Relaxed surfaces of AsSb3Se6 (R3)

Miller indices refer to the conventional cell with roughly a = 6.8 Å, c = 23.5 Å. A slab's termination, or an adsorbate's site, needn't be the most stable one. Unless it was free, the lattice is the bulk crystal's, which may come from another functional.

A (0001) slab (2 As, 6 Sb and 12 Se atoms), relaxed in r2SCAN with the first 10 atoms held:
20
Lattice="6.8091 0 0 -3.4046 5.8969 0 0 0 28.3421" pbc="T T F"
Se -0.942 1.968 11.294
Se 2.171 4.098 11.294
Se -1.23 5.729 11.294
Sb 0 0 12.694
Sb 0 3.931 12.689
Se 4.632 0.294 15.648
Se 1.343 1.738 15.648
Se 4.238 3.865 15.648
As 3.405 1.966 16.902
Sb 0 0 17.063
Se 1.241 2.28 6.884
Se -2.05 3.682 6.884
Se 0.809 5.832 6.884
As 0 3.931 8.132
Sb 3.405 1.966 8.283
Se -1.214 2.126 20.056
Se 2.17 3.783 20.056
Se -0.956 5.885 20.056
Sb 3.405 1.966 21.408
Sb 0 3.931 21.444

A (01-18) slab (4 As, 12 Sb and 24 Se atoms), relaxed in r2SCAN with the first 16 atoms held:
40
Lattice="6.8091 0 0 0 17.879 0 0 0 24.8857" pbc="T T F"
Se 2.171 6.186 10.722
Se 4.632 15.286 10.749
Sb 3.405 8.435 11.097
As 3.405 17.353 11.057
Se 5.867 4.313 11.736
Se 0.834 13.239 11.856
Sb 0 6.704 12.028
Sb 0 15.7 12.134
Se 2.175 2.434 12.752
Se 4.748 11.369 12.868
Se 5.576 1 13.528
Se 1.228 10.099 13.555
Sb 0 3.249 13.903
As 0 12.166 13.863
Se 2.463 17.006 14.542
Se 4.238 8.053 14.662
Se 2.417 13.097 7.707
Se 4.56 4.052 7.798
Se 5.895 11.386 8.37
Se 0.883 2.553 8.478
Se 2.601 9.544 8.918
Sb 0.25 13.562 9.018
Se 4.125 0.574 9.054
As 6.514 4.52 9.092
Sb 3.625 11.813 9.576
Sb 3.188 2.916 9.669
Se 5.619 7.689 9.976
Se 1.303 16.638 10.093
Sb 3.4 1.534 14.86
Sb 3.429 10.55 14.976
Se 1.324 6.23 15.508
Se 5.548 15.137 15.547
Se 4.562 4.856 16.294
Se 2.181 13.643 16.336
Se 6.261 11.348 16.473
Se 0.474 2.52 16.623
As 3.361 6.938 16.591
Sb 3.367 15.912 16.689
Sb 0.128 4.889 17.424
Sb 6.605 13.652 17.416

A (01-15) slab (3 As, 9 Sb and 18 Se atoms), relaxed in r2SCAN with the first 13 atoms held:
30
Lattice="6.8091 0 0 3.4046 12.9991 0 0 0 26.2761" pbc="T T F"
Se 1.343 3.118 10.999
Sb 6.809 11.38 11.187
Se 5.867 8.982 11.417
As 3.405 4.111 11.799
Se 4.632 2.026 11.945
Se 2.175 7.368 12.815
Sb 6.809 2.73 13.207
Se 0.834 0.267 13.467
Sb 6.809 8.411 13.764
Se 5.576 6.134 13.883
Se 8.152 11.658 14.859
Sb 3.405 6.922 15.046
Se 2.463 4.524 15.277
Se 4.607 7.947 7.651
Se 7.732 6.623 8.655
As 6.547 8.672 8.829
Se 5.475 12.128 9.18
Se 4.15 4.818 9.636
Sb 3.226 7.249 9.734
Se 9.113 10.817 10.165
Sb 0.15 0.065 10.718
Se 4.524 10.334 15.793
As 3.323 12.419 16.02
Se 7.324 8.181 16.518
Se 5.59 2.834 16.648
Sb 6.864 10.654 16.925
Sb 3.385 3.829 17.583
Se 2.229 1.516 17.661
Se 9.625 12.336 18.474
Sb 6.71 1.83 18.772

A (0001) slab (1 As, 3 Sb and 6 Se atoms), relaxed in RPBE with the first 5 atoms held:
10
Lattice="6.8091 0 0 -3.4046 5.8969 0 0 0 20.0424" pbc="T T F"
Sb 3.405 1.966 8.542
Sb 0 3.931 8.555
Se 0.889 1.902 11.472
Se -2.201 4.176 11.472
Se 1.313 5.715 11.472
Se -1.21 2.098 7.15
Se 2.193 3.8 7.15
Se -0.983 5.896 7.15
As 0 0 12.744
Sb 0 3.931 12.883

A (0001) slab (1 As, 3 Sb and 6 Se atoms), relaxed in RPBE with the first 5 atoms held:
10
Lattice="6.8091 0 0 -3.4046 5.8969 0 0 0 20.0424" pbc="T T F"
Se -1.21 2.098 5.9
Se 2.193 3.8 5.9
Se -0.983 5.896 5.9
Sb 3.405 1.966 7.292
Sb 0 3.931 7.305
Se 0.843 1.903 12.665
Se -2.178 4.216 12.665
Se 1.335 5.675 12.665
As 0 0 13.933
Sb 0 3.931 14.089

A (0001) slab (1 As, 3 Sb and 6 Se atoms), relaxed in RPBE with the first 5 atoms held:
10
Lattice="6.8091 0 0 -3.4046 5.8969 0 0 0 20.0424" pbc="T T F"
Sb 0 3.931 5.91
As 0 0 6.048
Se 0.889 1.902 7.32
Se -2.201 4.176 7.32
Se 1.313 5.715 7.32
Sb 3.405 1.966 12.784
Sb 0 3.931 12.784
Se 2.433 0 14.183
Se -1.217 2.107 14.183
Se 2.188 3.79 14.183

A (0001) slab with N added as an adsorbate (1 As, 1 N, 3 Sb and 6 Se atoms), relaxed in RPBE with the first 5 atoms held:
11
Lattice="6.8091 0 0 -3.4046 5.8969 0 0 0 20.0424" pbc="T T F"
Sb 0 3.931 5.91
As 0 0 6.048
Se 0.889 1.902 7.32
Se -2.201 4.176 7.32
Se 1.313 5.715 7.32
Sb 3.687 1.435 12.59
Sb 0.342 3.429 12.894
Se -1.345 5.344 13.397
Se 5.854 1.387 14.053
N 1.521 3.905 14.515
Se 3.1 3.108 14.602
